Relaxed crystal structures

Ti5Sn4 (P63/mcm), relaxed in r2SCAN:
{"group": "P6_3/mcm", "cell": {"a": 8.353, "c": 5.674}, "sites": [["Ti", "4d", "1/3", "2/3", 0], ["Ti", "6g", 0.2823, 0, 0.25], ["Sn", "6g", 0.6129, 0, 0.25], ["Sn", "2b", 0, 0, 0]]}

Ti5Os4 (P-3m1), relaxed in r2SCAN:
{"group": "P-3m1", "cell": {"a": 4.337, "c": 8.195}, "sites": [["Ti", "1a", 0, 0, 0], ["Os", "2d", "1/3", "2/3", 0.1091], ["Ti", "2d", "2/3", "1/3", 0.217], ["Os", "2c", 0, 0, 0.3321], ["Ti", "2d", "1/3", "2/3", 0.4321]]}

Ti5Ir4 (P-3m1), relaxed in r2SCAN:
{"group": "P-3m1", "cell": {"a": 4.359, "c": 8.207}, "sites": [["Ti", "1a", 0, 0, 0], ["Ir", "2d", "1/3", "2/3", 0.1057], ["Ti", "2d", "2/3", "1/3", 0.223], ["Ir", "2c", 0, 0, 0.3145], ["Ti", "2d", "1/3", "2/3", 0.4412]]}

TiIr (Pm-3m), relaxed in r2SCAN:
{"group": "Pm-3m", "cell": {"a": 3.106}, "sites": [["Ti", "1a", 0, 0, 0], ["Ir", "1b", 0.5, 0.5, 0.5]]}

Ti5Os4 (R-3), relaxed in r2SCAN:
{"group": "R-3", "cell": {"a": 7.578, "c": 16.083}, "sites": [["Ti", "3a", 0, 0, 0], ["Ti", "3b", 0, 0, 0.5], ["Ti", "6c", 0, 0, 0.1686], ["Ti", "18f", 0.0007, 0.337, 0.0562], ["Os", "6c", 0, 0, 0.3335], ["Os", "18f", 0.3316, 0.332, 0.1104]]}

Ti5Ru4 (P-3m1), relaxed in r2SCAN:
{"group": "P-3m1", "cell": {"a": 4.316, "c": 8.195}, "sites": [["Ti", "1a", 0, 0, 0], ["Ru", "2d", "1/3", "2/3", 0.1088], ["Ti", "2d", "2/3", "1/3", 0.2162], ["Ru", "2c", 0, 0, 0.3299], ["Ti", "2d", "1/3", "2/3", 0.429]]}

Ti5Re4 (P-3m1), relaxed in r2SCAN:
{"group": "P-3m1", "cell": {"a": 4.421, "c": 8.166}, "sites": [["Ti", "1a", 0, 0, 0], ["Re", "2d", "1/3", "2/3", 0.1115], ["Ti", "2d", "2/3", "1/3", 0.2137], ["Re", "2c", 0, 0, 0.3459], ["Ti", "2d", "1/3", "2/3", 0.424]]}

Ti5Os4 (P-3m1), relaxed in r2SCAN:
{"group": "P-3m1", "cell": {"a": 4.335, "c": 16.395}, "sites": [["Os", "1a", 0, 0, 0], ["Ti", "2d", "1/3", "2/3", 0.0543], ["Os", "2d", "2/3", "1/3", 0.1116], ["Ti", "2c", 0, 0, 0.1617], ["Ti", "2d", "1/3", "2/3", 0.2295], ["Os", "2d", "2/3", "1/3", 0.2796], ["Ti", "2c", 0, 0, 0.3369], ["Os", "2d", "1/3", "2/3", 0.3908], ["Ti", "2d", "2/3", "1/3", 0.4459], ["Os", "1b", 0, 0, 0.5]]}

Ti5Ge4 (P63/mcm), relaxed in r2SCAN:
{"group": "P6_3/mcm", "cell": {"a": 7.824, "c": 5.323}, "sites": [["Ti", "4d", "1/3", "2/3", 0], ["Ti", "6g", 0.2745, 0, 0.25], ["Ge", "6g", 0.6081, 0, 0.25], ["Ge", "2b", 0, 0, 0]]}

Ti5As4 (P63/mcm), relaxed in r2SCAN:
{"group": "P6_3/mcm", "cell": {"a": 7.814, "c": 5.316}, "sites": [["Ti", "4d", "1/3", "2/3", 0], ["Ti", "6g", 0.2758, 0, 0.25], ["As", "6g", 0.605, 0, 0.25], ["As", "2b", 0, 0, 0]]}

Ti5Ge4 (Pnma), relaxed in r2SCAN:
{"group": "Pnma", "cell": {"a": 6.651, "b": 12.793, "c": 6.757}, "sites": [["Ti", "4c", 0.1746, 0.25, 0.0033], ["Ti", "8d", 0.0142, 0.094, 0.6783], ["Ti", "8d", 0.1484, 0.6256, 0.8337], ["Ge", "4c", 0.0477, 0.25, 0.3887], ["Ge", "4c", 0.3182, 0.25, 0.651], ["Ge", "8d", 0.1936, 0.0396, 0.0369]]}

Ti5Ge4 (P41212), relaxed in r2SCAN:
{"group": "P4_12_12", "cell": {"a": 6.822, "c": 12.37}, "sites": [["Ti", "4a", 0.3317, 0.3317, 0], ["Ti", "8b", 0.342, -0.005, 0.472], ["Ti", "8b", 0.1566, 1.0039, 0.8715], ["Ge", "8b", 0.3018, 0.9646, 0.0668], ["Ge", "8b", 0.3616, 0.7, 0.9183]]}
